Relaxed structures: R-3m NaLuS2(10-14) on Fd-3m Ge(100)

1 cell of NaLuS2(10-14) on 2 of Ge(100), with [1-210] along [011]; the film is strained by +3.5% and +1.1% in the plane and −0.7% along its normal. The learned potential PET-MAD placed the film on the substrate, for up to three pairs of terminations. DFT then relaxed up to 6 Å on each side of the interface, with the rest of the substrate held and the rest of the film rigid, and the same atoms of each slab alone.

The interface (32 Ge, 4 H, 7 Lu, 7 Na and 14 S atoms), relaxed in r2SCAN+rVV10:
64
Lattice="4.0008 0 0 0 8.0016 0 0 0 53.76" pbc="T T F"
H 1.194 2.016 6.526
H 2.812 2.007 6.531
H 1.194 6.016 6.526
H 2.812 6.008 6.531
Ge 0.005 2.009 7.47
Ge 0.005 6.01 7.47
Ge 0.003 0.008 8.848
Ge 0.003 4.009 8.848
Ge 2.004 0.005 10.257
Ge 2.004 4.005 10.257
Ge 2.001 2.005 11.678
Ge 2.001 6.005 11.678
Ge 0 2 13.094
Ge 0 6.001 13.094
Ge 0 0 14.509
Ge 0 4.001 14.509
Ge 2 0 15.923
Ge 2 4.001 15.923
Ge 2 2 17.338
Ge 2 6.001 17.338
Ge 0 2 18.752
Ge 0 6.001 18.752
Ge 0 0 20.167
Ge 0 4.001 20.167
Ge 2 0 21.581
Ge 2 4.001 21.581
Ge 2 2 22.996
Ge 2 6.001 22.996
Ge 4 1.984 24.424
Ge 3.999 6.018 24.413
Ge 0.155 4.01 25.793
Ge 3.956 7.993 25.888
Ge 2.192 3.994 27.234
Ge 1.939 7.995 27.368
Ge 1.248 2.112 28.535
Ge 1.217 5.873 28.52
Lu 0.268 3.97 30.629
Na 0.223 0.036 30.687
S 2.317 2.174 30.736
S 2.337 5.851 30.792
S 0.246 4.066 33.311
Lu 2.241 5.877 33.444
Na 2.227 1.895 33.476
S 0.244 7.715 33.524
S 2.246 5.92 36.095
Na 0.245 3.771 36.178
Lu 0.245 7.775 36.178
S 2.244 1.627 36.261
S 0.245 7.827 38.84
Lu 2.245 1.681 38.923
Na 2.245 5.678 38.923
S 0.244 3.534 39.006
S 2.246 1.733 41.586
Lu 0.245 3.588 41.668
Na 0.245 7.585 41.669
S 2.244 5.441 41.751
S 0.245 3.641 44.341
Na 2.244 1.504 44.446
Lu 2.245 5.46 44.433
S 0.244 7.332 44.428
Lu 0.245 7.501 46.982
S 2.247 5.624 47.088
Na 0.248 3.362 47.186
S 2.245 1.203 47.285

The strained slab of R-3m NaLuS2(10-14) alone (7 Lu, 7 Na and 14 S atoms), relaxed in r2SCAN+rVV10:
28
Lattice="4.0008 0 0 0 8.0016 0 0 0 30.24" pbc="T T F"
S 2.257 2.203 6.766
Na 0.258 0.042 6.851
S 2.256 5.763 6.954
Lu 0.256 3.904 7.071
Na 2.255 1.88 9.599
S 0.256 4.071 9.617
Lu 2.256 5.929 9.614
S 0.255 7.737 9.705
S 2.255 5.95 12.292
Na 0.254 3.801 12.375
Lu 0.254 7.806 12.374
S 2.254 1.657 12.457
S 0.255 7.857 15.037
Lu 2.255 1.711 15.12
Na 2.255 5.708 15.12
S 0.253 3.564 15.203
S 2.255 1.763 17.783
Lu 0.254 3.618 17.865
S 2.254 5.471 17.948
Na 0.254 7.615 17.866
S 0.255 3.671 20.538
Na 2.253 1.534 20.642
Lu 2.255 5.49 20.63
S 0.253 7.363 20.625
Lu 0.255 7.531 23.179
S 2.257 5.654 23.285
Na 0.257 3.393 23.383
S 2.255 1.233 23.482
